Relaxed structures from a DFT study of interstitial O near the interface of amorphous Al2O3 on amorphous InGaZnO4

They can include metastable forms and reference structures, such as a clean host or a free molecule. Learned potentials proposed many of the starting structures, and made any amorphous part.

A periodic cell (Al52Ga20In20O159Zn20, charge +2), relaxed in r2SCAN:
271
Lattice="11 0 0 0 11 0 0 0 25.6374" pbc="T T T"
O 7.574 9.482 0.208
O 0.279 9.927 0.243
Ga 8.29 3.746 0.266
In 2.572 3.958 0.463
O 5.696 7.192 0.649
Zn 6.949 0.252 0.663
Zn 3.55 0.534 0.658
Ga 5.682 5.305 1.048
O 8.97 5.334 1.018
In 9.409 9.092 1.038
In 10.948 6.153 1.143
In 3.563 7.509 1.079
O 1.381 7.725 1.14
O 5.861 3.241 1.162
O 3.834 5.382 1.314
O 3.116 2.221 1.611
O 9.076 2.703 1.603
Zn 10.981 2.911 1.621
O 3.317 9.806 1.563
O 0.397 0.992 1.733
Zn 1.444 9.639 1.865
O 0.916 4.491 2.164
O 5.797 0.276 2.324
O 8.763 10.626 2.423
Ga 5.758 2.105 2.532
O 9.611 7.544 2.532
Zn 8.412 5.822 2.842
O 6.379 5.592 2.851
Ga 10.338 0.319 3.057
O 4.254 7.699 3.098
Ga 2.829 2.056 3.396
Zn 8.816 2.892 3.498
O 0.352 9.749 3.505
In 4.214 9.893 3.456
O 1.016 6.731 3.75
O 7.138 2.05 3.79
O 4.593 2.693 3.885
Zn 4.97 4.696 3.929
Ga 1.285 4.883 3.957
Ga 10.691 8.003 3.984
O 2.875 0.396 4.099
In 7.338 10.869 4.082
O 9.331 4.603 4.157
O 1.62 3.018 4.336
Zn 2.837 7.141 4.297
In 5.968 7.35 4.309
O 10.068 1.475 4.473
O 3.192 5.197 4.535
O 5.937 9.41 4.478
O 7.825 6.956 5.084
O 2.839 8.922 5.055
Zn 1.55 10.355 5.053
O 6.37 4.171 5.349
Ga 5.801 2.386 5.415
O 8.707 9.993 5.423
Zn 0.155 2.846 5.652
O 10.554 8.057 5.788
O 6.591 0.838 5.931
O 0.775 4.848 5.879
In 8.294 5.067 5.868
O 4.858 7.005 6.118
In 2.751 4.082 6.339
In 9.696 0.471 6.425
O 4.293 2.511 6.628
Zn 0.263 6.494 6.701
In 8.617 8.237 6.652
O 0.663 10.679 6.725
In 3.679 8.519 6.887
O 1.568 2.453 7.141
O 9.773 2.53 7.07
Zn 2.964 1.134 7.402
O 9.362 6.197 7.386
O 4.089 10.521 7.433
O 6.223 4.479 7.637
O 1.685 7.671 7.569
In 6.304 10.787 7.68
O 7.581 4.278 7.834
Zn 5.085 6.153 7.79
O 6.97 8.75 7.85
Ga 0.716 9.259 7.893
O 3.738 4.756 8.005
O 8.427 0.256 8.135
Ga 4.868 3.212 8.319
O 6.161 1.843 8.585
In 8.214 2.339 8.602
O 10.04 8.931 8.64
In 0.296 2.894 8.774
O 4.165 8.302 8.979
Zn 8.811 5.457 9.123
O 3.274 1.081 9.435
O 1.861 9.637 9.374
Ga 3.815 10.181 9.388
Zn 2.223 7.52 9.53
O 10.893 1.019 9.597
O 9.488 3.715 9.65
O 5.78 6.114 9.592
In 6.296 8.173 9.757
O 5.684 10.36 9.851
O 1.728 3.711 9.985
In 9.316 10.788 9.996
O 4.722 3.371 10.182
O 8.329 6.985 10.248
Ga 10.015 7.807 10.174
Zn 1.527 0.317 10.269
O 0.46 6.727 10.285
Zn 6.043 1.308 10.494
O 8.062 1.41 10.618
Ga 4.574 5.156 10.738
O 3.163 6.47 10.842
Ga 3.051 2.663 10.871
O 9.803 9.284 11.317
In 1.342 5.177 11.535
O 2.143 1.323 11.756
In 9.19 2.762 11.777
O 3.411 9.411 11.799
Zn 7.504 6.244 11.994
Ga 4.218 7.545 12.026
O 5.904 8.486 11.972
O 3.23 4.152 12.112
O 5.214 1.25 12.212
O 5.42 5.956 12.241
O 10.873 3.8 12.279
O 8.075 4.477 12.366
Zn 5.052 10.351 12.383
O 10.146 1.076 12.804
Ga 0.963 1.251 13.111
Ga 9.822 8.866 13.116
O 8.302 7.711 13.212
O 0.592 8.238 13.34
Ga 2.314 9.168 13.325
O 3.244 7.428 13.546
Zn 4.285 4.786 13.571
Ga 5.964 2.002 13.676
O 0.984 5.516 13.659
O 7.825 2.177 13.776
Ga 6.712 8.434 13.783
O 5.89 3.8 14.014
O 1.498 10.726 13.973
Al 0.102 4.043 14.073
Al 7.758 4.055 14.065
O 6.284 10.202 14.053
O 1.068 2.587 14.303
Al 0.777 6.962 14.57
O 9.507 9.889 14.584
In 9.319 1.012 14.803
O 9.465 3.92 14.822
O 7.456 5.582 15.024
O 3.195 9.295 15.109
O 5.771 7.63 15.241
O 4.137 5.729 15.334
O 5.332 1.449 15.366
Al 3.677 7.561 15.356
O 10.265 7.191 15.461
Al 1.994 10.437 15.705
Al 6.196 10.93 15.67
O 3.099 3.445 15.802
O 2.004 6.84 15.795
Al 5.839 5.739 15.851
Al 8.72 6.449 15.958
Al 9.896 8.919 16.024
Al 1.426 2.549 16.071
O 0.68 4.294 16.1
Al 2.452 5.089 16.089
O 7.84 0.302 16.222
O 2.264 1.028 16.305
O 10.545 1.902 16.398
Al 4.615 2.776 16.399
O 8.27 8.181 16.364
O 0.499 9.638 16.386
Al 9.831 3.594 16.651
O 5.759 4.121 16.756
O 5.578 9.748 16.805
Al 6.59 8.229 16.949
O 8.089 2.827 17.206
O 8.947 5.171 17.186
O 3.983 7.682 17.296
O 6.634 6.403 17.396
Al 7.294 4.345 17.61
O 2.746 10.173 17.677
Al 7.913 1.171 17.765
Al 4.22 9.328 17.845
O 4.306 1.957 17.915
O 2.538 5.227 17.86
Al 2.648 1.077 18.141
O 1.544 2.598 18.053
Al 0.997 9.589 18.106
Al 2.755 6.895 18.331
O 10.323 3.523 18.487
O 6.5 0.559 18.639
Al 1.172 4.317 18.632
O 1.391 7.956 18.591
O 10.207 9.101 18.585
O 9.345 0.829 18.74
Al 10.903 1.809 18.669
O 6.808 8.527 18.722
O 0.892 0.225 18.828
O 0.127 5.756 18.909
Al 9.459 5.044 19.224
Al 7.222 6.801 19.154
O 7.49 4.746 19.326
Al 10.703 7.452 19.279
O 8.963 6.837 19.368
Al 5.13 1.536 19.458
O 4.577 9.36 19.626
Al 9.484 10.32 19.657
Al 6.403 9.991 19.791
O 3.352 0.909 19.876
O 3.486 6.756 19.941
O 1.888 4.257 20.337
O 5.994 2.82 20.442
O 5.97 6.405 20.354
O 0.454 1.932 20.453
O 8.004 10.221 20.526
Al 0.989 0.212 20.72
Al 4.863 7.78 20.747
Al 6.164 4.636 20.776
O 2.09 9.776 20.843
O 5.577 0.37 20.873
Al 3.78 10.501 20.939
O 9.782 4.699 20.951
Al 2.972 5.484 21.037
O 0.128 7.472 21.015
O 10.465 10.368 21.079
Al 1.32 3.011 21.477
O 6.215 8.798 21.461
O 4.39 4.587 21.627
Al 6.6 1.67 21.803
Al 0.066 5.76 21.836
Al 1.697 8.207 21.784
O 3.625 8.249 22.012
O 1.835 6.303 22.128
Al 7.605 9.632 22.143
O 8.267 2.338 22.227
O 7.193 4.86 22.29
Al 8.858 4.174 22.382
O 1.009 0.485 22.53
O 2.711 2.461 22.488
O 0.478 4.004 22.637
O 3.88 10.942 22.754
Al 4.155 3.38 22.904
Al 10.618 10.253 22.871
O 7.005 0.119 23.019
O 9.075 9.082 22.985
O 5.621 2.408 23.117
O 9.794 5.946 23.094
Al 2.481 0.864 23.303
O 0.783 8.874 23.273
O 5.029 6.446 23.604
Al 4.15 7.918 23.643
Al 6.585 5.767 23.694
Al 5.359 10.839 23.74
Al 8.69 1.698 23.846
Al 9.28 7.468 23.762
O 10.002 0.533 24.179
O 9.317 3.534 24.174
O 7.582 7.171 24.187
Al 0.096 3.947 24.323
O 5.361 9.134 24.251
O 4.067 3.493 24.67
O 2.825 8.04 24.766
O 2.147 0.546 24.96
Al 5.715 2.657 25.006
Al 1.049 8.412 25.016
O 6.689 4.609 25.074
O 5.202 0.825 25.225
O 7.51 1.962 25.172
O 0.998 5.166 25.197
O 10.273 7.677 25.223
Al 6.557 8.225 25.194
O 0.586 2.592 25.337
Al 0.443 0.756 25.496

A periodic cell (Al52Ga20In20O159Zn20, charge +2, net moment 2 μB), relaxed in r2SCAN:
271
Lattice="11 0 0 0 11 0 0 0 25.6374" pbc="T T T"
O 7.579 9.466 0.23
Ga 8.303 3.696 0.31
O 0.317 9.915 0.281
In 2.543 3.882 0.443
O 5.677 7.174 0.612
Zn 6.962 0.24 0.679
Zn 3.574 0.491 0.692
Ga 5.789 5.306 0.96
O 9.008 5.287 1.045
In 9.424 9.09 1.043
In 3.591 7.492 1.098
O 5.914 3.205 1.161
In 10.966 6.143 1.168
O 1.418 7.698 1.157
O 3.908 5.262 1.385
O 3.076 2.181 1.608
O 3.38 9.76 1.622
O 9.016 2.65 1.694
Zn 10.918 2.912 1.653
O 0.416 1.002 1.764
Zn 1.488 9.608 1.881
O 0.925 4.461 2.185
O 5.879 0.303 2.372
O 9.603 7.547 2.531
O 8.81 10.602 2.458
Ga 5.867 2.134 2.589
O 6.412 5.536 2.767
Zn 8.468 5.778 2.883
Ga 10.37 0.317 3.089
O 4.255 7.528 3.121
Zn 4.442 4.767 3.247
Ga 2.784 1.988 3.388
O 0.39 9.737 3.516
In 4.319 9.771 3.508
Zn 8.79 2.888 3.602
O 0.941 6.729 3.733
O 4.54 2.752 3.796
O 7.099 2.09 3.986
Ga 1.175 4.876 3.995
Ga 10.642 8.013 4.003
O 2.963 0.335 4.11
In 7.36 10.806 4.079
O 9.49 4.58 4.184
Zn 2.754 7.145 4.274
O 6.125 9.159 4.257
O 1.631 2.994 4.386
In 6.063 7.09 4.352
O 10.106 1.484 4.496
O 3.087 5.211 4.532
O 6.59 4.666 5.031
Zn 1.635 10.213 5.015
O 8.044 6.917 5.093
O 2.982 8.842 5.124
Ga 5.46 2.136 5.39
O 8.752 10.095 5.497
Zn 0.157 2.912 5.689
O 6.205 0.549 5.773
O 5.728 4.016 5.806
O 10.67 8.185 5.818
O 0.782 4.928 5.924
In 8.707 5.08 6.035
O 5.062 6.82 6.212
In 2.782 4.061 6.324
In 9.76 0.6 6.462
O 3.987 2.26 6.557
In 8.678 8.292 6.647
O 0.838 10.806 6.711
Zn 0.38 6.608 6.765
O 9.637 2.76 6.967
In 3.878 8.309 6.953
Zn 2.606 0.935 7.16
O 1.43 2.613 7.254
O 4.054 10.389 7.361
Zn 5.621 5.494 7.522
O 9.534 6.369 7.535
O 7.437 4.554 7.648
O 1.772 7.747 7.622
In 6.283 10.819 7.678
O 7.054 8.84 7.875
Ga 0.804 9.343 7.878
O 8.356 0.506 8.044
O 3.952 4.502 8.009
In 8.001 2.635 8.442
Ga 4.323 2.728 8.534
O 6.012 1.93 8.564
O 10.094 9.115 8.6
In 0.166 3.135 8.841
O 3.264 1.208 9.135
Zn 8.451 5.57 9.06
O 4.193 8.328 9.092
Ga 3.819 10.232 9.254
O 5.975 6.087 9.377
O 1.906 9.802 9.367
O 10.876 1.154 9.459
Zn 2.27 7.664 9.597
O 9.319 3.832 9.665
In 6.295 8.179 9.716
O 5.642 10.441 9.807
In 9.291 10.937 9.883
Zn 1.557 0.572 10.1
O 1.578 3.93 10.139
Ga 9.994 7.945 10.118
O 8.323 7.123 10.253
O 4.493 3.421 10.386
Ga 4.72 5.27 10.437
O 0.511 6.989 10.371
Zn 6.021 1.3 10.52
O 7.979 1.482 10.52
O 3.216 6.417 10.767
Ga 2.85 3.007 11.226
O 9.76 9.437 11.263
In 1.348 5.472 11.611
O 2.172 1.383 11.696
In 8.985 2.832 11.71
O 3.372 9.357 11.836
Zn 7.543 6.328 12.004
Ga 4.235 7.533 11.99
O 5.895 8.507 11.951
O 5.435 5.943 12.079
O 5.167 1.244 12.226
O 10.835 3.44 12.367
O 8.122 4.582 12.417
Zn 4.971 10.35 12.407
O 2.833 4.247 12.567
O 10.172 1.181 12.751
Ga 1.012 1.222 13.089
Ga 9.79 8.951 13.05
O 8.292 7.794 13.198
Ga 2.265 9.084 13.326
O 0.523 8.224 13.351
Zn 4.352 4.901 13.486
O 0.413 5.538 13.502
O 3.224 7.312 13.481
Ga 5.906 2.028 13.678
O 7.773 2.168 13.657
Ga 6.686 8.465 13.784
O 1.501 10.695 13.94
O 5.877 3.829 14.02
Al 7.731 4.071 14.065
O 6.223 10.215 14.062
Al 0.044 3.933 14.156
O 1.051 2.491 14.349
O 9.516 9.988 14.525
Al 0.585 6.905 14.563
In 9.287 1.119 14.807
O 9.391 3.709 14.869
O 7.474 5.594 15.029
O 3.11 9.203 15.088
O 5.744 7.619 15.216
Al 3.618 7.487 15.32
O 5.323 1.467 15.377
O 4.139 5.701 15.36
O 10.174 7.22 15.546
O 1.935 6.717 15.633
Al 1.963 10.403 15.699
Al 6.166 10.939 15.679
O 3.084 3.405 15.847
Al 5.844 5.718 15.842
O 0.652 4.268 16
Al 9.842 8.981 15.97
Al 1.43 2.508 16.104
Al 2.45 5.043 16.085
Al 8.62 6.502 16.084
O 7.82 0.316 16.208
O 2.265 0.986 16.313
O 8.206 8.291 16.336
Al 4.609 2.772 16.433
O 0.45 9.649 16.386
O 10.547 1.867 16.474
Al 9.796 3.546 16.7
O 5.759 4.121 16.785
O 5.517 9.749 16.796
Al 6.542 8.254 16.936
O 8.931 5.128 17.19
O 8.076 2.782 17.252
O 6.701 6.425 17.348
O 3.925 7.642 17.279
Al 7.293 4.298 17.638
O 2.715 10.133 17.673
Al 7.901 1.124 17.79
O 2.489 5.215 17.848
O 4.302 1.933 17.938
Al 4.18 9.285 17.853
O 1.543 2.588 18.055
Al 0.961 9.567 18.109
Al 2.637 1.041 18.155
Al 2.734 6.862 18.368
O 10.323 3.506 18.507
O 6.484 0.514 18.649
O 1.376 7.931 18.575
O 10.211 9.091 18.639
Al 10.894 1.781 18.661
Al 1.163 4.298 18.689
O 6.764 8.511 18.714
O 0.89 0.21 18.835
O 9.332 0.802 18.764
O 0.125 5.736 18.93
Al 9.463 5.041 19.24
Al 7.218 6.798 19.153
O 7.48 4.731 19.335
O 8.951 6.826 19.338
Al 10.703 7.433 19.313
Al 5.12 1.499 19.48
O 4.553 9.324 19.635
Al 9.481 10.303 19.692
Al 6.385 9.961 19.806
O 3.344 0.867 19.889
O 3.472 6.721 19.963
O 5.961 6.381 20.341
O 1.905 4.228 20.367
O 0.463 1.92 20.454
O 6.002 2.785 20.456
O 7.991 10.183 20.533
Al 0.983 0.2 20.733
Al 6.168 4.611 20.777
Al 4.855 7.751 20.754
O 5.57 0.336 20.889
O 2.062 9.748 20.859
O 9.783 4.698 20.965
O 0.11 7.466 21.043
Al 3.757 10.45 20.959
Al 2.97 5.463 21.086
O 10.446 10.393 21.117
Al 1.32 2.984 21.501
O 6.215 8.762 21.466
O 4.406 4.562 21.641
Al 6.612 1.637 21.815
Al 0.075 5.766 21.84
Al 1.672 8.166 21.793
O 3.623 8.245 22.016
O 8.28 2.314 22.245
O 1.847 6.273 22.179
Al 7.607 9.598 22.152
O 7.21 4.838 22.283
Al 8.879 4.151 22.391
O 1.017 0.482 22.549
O 2.719 2.451 22.519
O 0.46 3.967 22.653
O 3.875 10.919 22.77
Al 4.173 3.361 22.919
Al 10.629 10.242 22.895
O 7.009 0.089 23.023
O 9.081 9.066 23.009
O 5.627 2.369 23.135
O 9.823 5.912 23.139
Al 2.489 0.85 23.323
O 0.795 8.866 23.301
O 5.048 6.428 23.591
Al 4.159 7.895 23.64
Al 6.609 5.76 23.67
Al 5.363 10.82 23.741
Al 9.307 7.45 23.776
Al 8.717 1.685 23.863
O 10.022 0.516 24.219
O 9.319 3.508 24.205
O 7.601 7.157 24.196
O 5.37 9.115 24.247
Al 0.087 3.962 24.337
O 4.094 3.483 24.692
O 2.851 8.015 24.789
O 2.166 0.55 24.989
Al 5.727 2.605 25.017
Al 1.071 8.394 25.03
O 6.727 4.598 25.057
O 5.21 0.788 25.243
O 7.525 1.928 25.181
O 1.026 5.157 25.218
O 10.295 7.668 25.246
Al 6.571 8.219 25.186
O 0.581 2.602 25.371
Al 0.463 0.754 25.529

A periodic cell (Al52Ga20In20O159Zn20), relaxed in r2SCAN:
271
Lattice="11 0 0 0 11 0 0 0 25.6374" pbc="T T T"
O 7.587 9.469 0.227
Ga 8.335 3.684 0.291
O 0.323 9.931 0.277
O 5.561 7.178 0.45
In 2.591 3.891 0.497
Zn 6.995 0.249 0.722
Zn 3.593 0.485 0.683
O 9.189 5.22 0.936
Ga 5.83 5.356 1.006
In 3.58 7.508 1.112
O 1.44 7.736 1.15
In 9.433 9.086 1.052
O 5.936 3.214 1.195
In 0.064 6.148 1.158
O 3.97 5.232 1.504
O 3.057 2.153 1.603
O 3.388 9.764 1.613
O 9.009 2.639 1.698
Zn 10.91 2.922 1.66
O 0.398 0.996 1.774
Zn 1.495 9.665 1.896
O 0.964 4.446 2.182
O 5.885 0.293 2.373
O 6.72 5.897 2.53
O 9.653 7.532 2.499
O 8.779 10.595 2.457
Ga 5.839 2.122 2.615
Zn 8.594 5.76 2.771
Ga 10.338 0.31 3.099
O 4.235 7.54 3.121
Ga 2.728 1.92 3.384
Zn 4.425 4.649 3.366
O 0.355 9.719 3.504
In 4.285 9.741 3.541
Zn 8.779 2.873 3.609
O 0.946 6.699 3.711
O 4.471 2.595 3.815
O 7.089 2.101 3.991
Ga 1.157 4.842 4.019
Ga 10.654 7.983 3.999
O 2.847 0.246 4.061
In 7.32 10.82 4.13
O 9.466 4.58 4.174
In 6.07 7.045 4.312
Zn 2.773 7.098 4.315
O 6.094 9.161 4.295
O 1.57 2.943 4.355
O 10.064 1.456 4.51
O 6.048 4.752 4.521
O 3.008 5.17 4.567
Zn 1.571 10.143 5.052
O 7.999 6.935 5.167
O 2.945 8.804 5.158
Ga 5.471 2.245 5.444
O 8.732 10.081 5.518
Zn 0.147 2.869 5.704
O 6.231 0.639 5.835
O 5.562 4.101 5.757
O 10.665 8.157 5.808
O 0.751 4.883 5.945
In 8.63 5.107 5.992
O 5.035 6.843 6.201
In 2.799 4.031 6.362
In 9.743 0.559 6.51
O 3.978 2.217 6.623
In 8.668 8.286 6.684
O 0.817 10.76 6.748
Zn 0.356 6.574 6.778
O 9.661 2.667 7.001
In 3.869 8.288 6.992
Zn 2.606 0.89 7.198
O 1.435 2.558 7.236
Zn 5.62 5.417 7.407
O 4.047 10.358 7.41
O 9.512 6.357 7.528
O 7.46 4.494 7.597
O 1.748 7.71 7.652
In 6.263 10.825 7.715
O 7.029 8.844 7.892
Ga 0.789 9.308 7.928
O 8.349 0.462 8.114
O 3.942 4.487 8.065
In 8.017 2.609 8.465
O 6.019 1.921 8.594
Ga 4.314 2.696 8.563
O 10.071 9.076 8.615
In 0.181 3.095 8.83
Zn 8.439 5.537 9.033
O 4.182 8.302 9.138
O 3.259 1.167 9.177
O 5.965 6.042 9.304
Ga 3.814 10.197 9.322
O 1.888 9.761 9.405
O 10.866 1.126 9.493
O 9.346 3.832 9.636
Zn 2.224 7.595 9.626
In 6.285 8.122 9.706
O 5.635 10.441 9.867
O 1.658 3.885 10.038
In 9.268 10.948 9.98
Zn 1.549 0.538 10.126
Ga 9.959 7.909 10.129
O 8.289 7.083 10.25
O 4.518 3.382 10.404
Ga 4.676 5.251 10.355
O 0.459 6.933 10.394
Zn 6.037 1.343 10.55
O 7.997 1.539 10.568
O 3.181 6.375 10.776
Ga 2.853 2.981 11.215
O 9.726 9.39 11.284
In 1.188 5.318 11.608
O 2.131 1.381 11.711
In 9.146 2.841 11.732
O 3.386 9.364 11.808
O 5.418 5.919 12.024
Zn 7.521 6.282 11.995
Ga 4.212 7.497 11.969
O 5.892 8.472 11.96
O 5.18 1.235 12.253
O 10.915 3.678 12.255
O 8.091 4.533 12.401
Zn 5.025 10.33 12.351
O 2.822 4.217 12.55
O 10.088 1.059 12.755
Ga 0.906 1.251 13.057
Ga 9.794 8.958 13.086
O 8.303 7.76 13.215
Ga 2.293 9.131 13.316
Zn 4.335 4.887 13.444
O 0.544 8.284 13.396
O 3.252 7.367 13.505
O 0.582 5.609 13.64
Ga 5.907 2.038 13.696
O 7.765 2.181 13.755
Ga 6.692 8.443 13.774
O 1.52 10.747 13.923
O 5.859 3.842 14.037
Al 0.047 3.991 14.046
Al 7.737 4.058 14.062
O 6.251 10.198 14.058
O 0.981 2.515 14.339
Al 0.654 6.991 14.631
O 9.494 9.945 14.587
In 9.296 1.079 14.788
O 9.429 3.792 14.841
O 7.47 5.586 15.034
O 3.126 9.245 15.103
O 5.744 7.614 15.224
O 4.129 5.708 15.346
Al 3.648 7.518 15.326
O 5.314 1.453 15.388
O 10.212 7.241 15.595
O 1.976 6.787 15.736
Al 1.955 10.441 15.662
Al 6.183 10.932 15.668
O 3.076 3.413 15.839
Al 5.832 5.695 15.828
Al 8.652 6.495 16.045
Al 9.841 8.979 16.043
Al 1.412 2.528 16.085
O 0.666 4.272 16.093
Al 2.449 5.062 16.089
O 7.826 0.312 16.221
O 2.252 1.004 16.318
Al 4.598 2.769 16.424
O 8.2 8.253 16.358
O 0.473 9.665 16.386
O 10.54 1.876 16.478
Al 9.833 3.582 16.667
O 5.751 4.109 16.786
O 5.537 9.753 16.797
Al 6.526 8.226 16.935
O 8.08 2.806 17.236
O 8.938 5.15 17.189
O 3.968 7.668 17.298
O 6.663 6.398 17.367
Al 7.294 4.322 17.622
O 2.737 10.165 17.706
Al 7.902 1.151 17.778
O 4.299 1.941 17.942
O 2.531 5.223 17.863
Al 4.201 9.314 17.858
O 1.547 2.59 18.069
Al 0.993 9.585 18.101
Al 2.639 1.058 18.156
Al 2.754 6.881 18.355
O 10.321 3.52 18.505
Al 10.891 1.799 18.643
Al 1.166 4.313 18.649
O 1.392 7.95 18.583
O 10.208 9.098 18.596
O 6.49 0.531 18.653
O 6.765 8.509 18.713
O 0.878 0.218 18.837
O 9.329 0.819 18.761
O 0.129 5.753 18.903
Al 7.22 6.796 19.146
Al 9.47 5.049 19.227
O 7.489 4.734 19.332
O 8.955 6.835 19.345
Al 10.709 7.442 19.297
Al 5.122 1.506 19.481
O 4.568 9.342 19.641
Al 9.492 10.314 19.67
Al 6.395 9.967 19.8
O 3.348 0.881 19.904
O 3.484 6.743 19.967
O 5.971 6.386 20.345
O 1.894 4.252 20.354
O 0.46 1.935 20.455
O 6.007 2.796 20.451
O 8.006 10.186 20.52
Al 0.985 0.218 20.725
Al 6.177 4.619 20.776
Al 4.871 7.758 20.768
O 2.059 9.765 20.847
O 5.583 0.347 20.894
O 9.797 4.712 20.959
O 0.121 7.478 21.028
Al 3.759 10.451 20.966
Al 2.977 5.472 21.072
O 10.451 10.396 21.103
Al 1.322 3.006 21.49
O 6.234 8.773 21.46
O 4.403 4.55 21.624
Al 6.617 1.654 21.805
Al 0.089 5.78 21.835
Al 1.682 8.184 21.78
O 3.632 8.304 22.008
Al 7.62 9.613 22.144
O 8.286 2.32 22.22
O 1.863 6.297 22.167
O 7.222 4.84 22.286
Al 8.893 4.155 22.383
O 1.019 0.493 22.54
O 2.715 2.472 22.525
O 0.479 3.992 22.654
O 3.881 10.953 22.772
Al 4.177 3.37 22.925
Al 10.633 10.251 22.884
O 7.035 0.113 23.017
O 9.086 9.069 23.002
O 5.632 2.374 23.137
O 9.839 5.931 23.134
Al 2.485 0.868 23.321
O 0.804 8.886 23.287
O 5.072 6.46 23.448
Al 4.175 7.917 23.63
Al 6.612 5.77 23.67
Al 5.379 10.865 23.735
Al 8.716 1.685 23.838
Al 9.316 7.458 23.784
O 10.02 0.516 24.201
O 9.336 3.504 24.164
O 7.609 7.163 24.209
O 5.388 9.153 24.21
Al 0.108 3.973 24.345
O 4.114 3.51 24.7
O 2.857 8.023 24.769
O 2.164 0.562 24.986
Al 5.746 2.638 25.041
Al 1.086 8.426 25.02
O 6.731 4.609 25.066
O 5.23 0.812 25.248
O 7.541 1.945 25.171
O 1.11 5.145 25.204
O 10.322 7.685 25.235
Al 6.566 8.248 25.166
O 0.555 2.601 25.377
Al 0.461 0.765 25.534
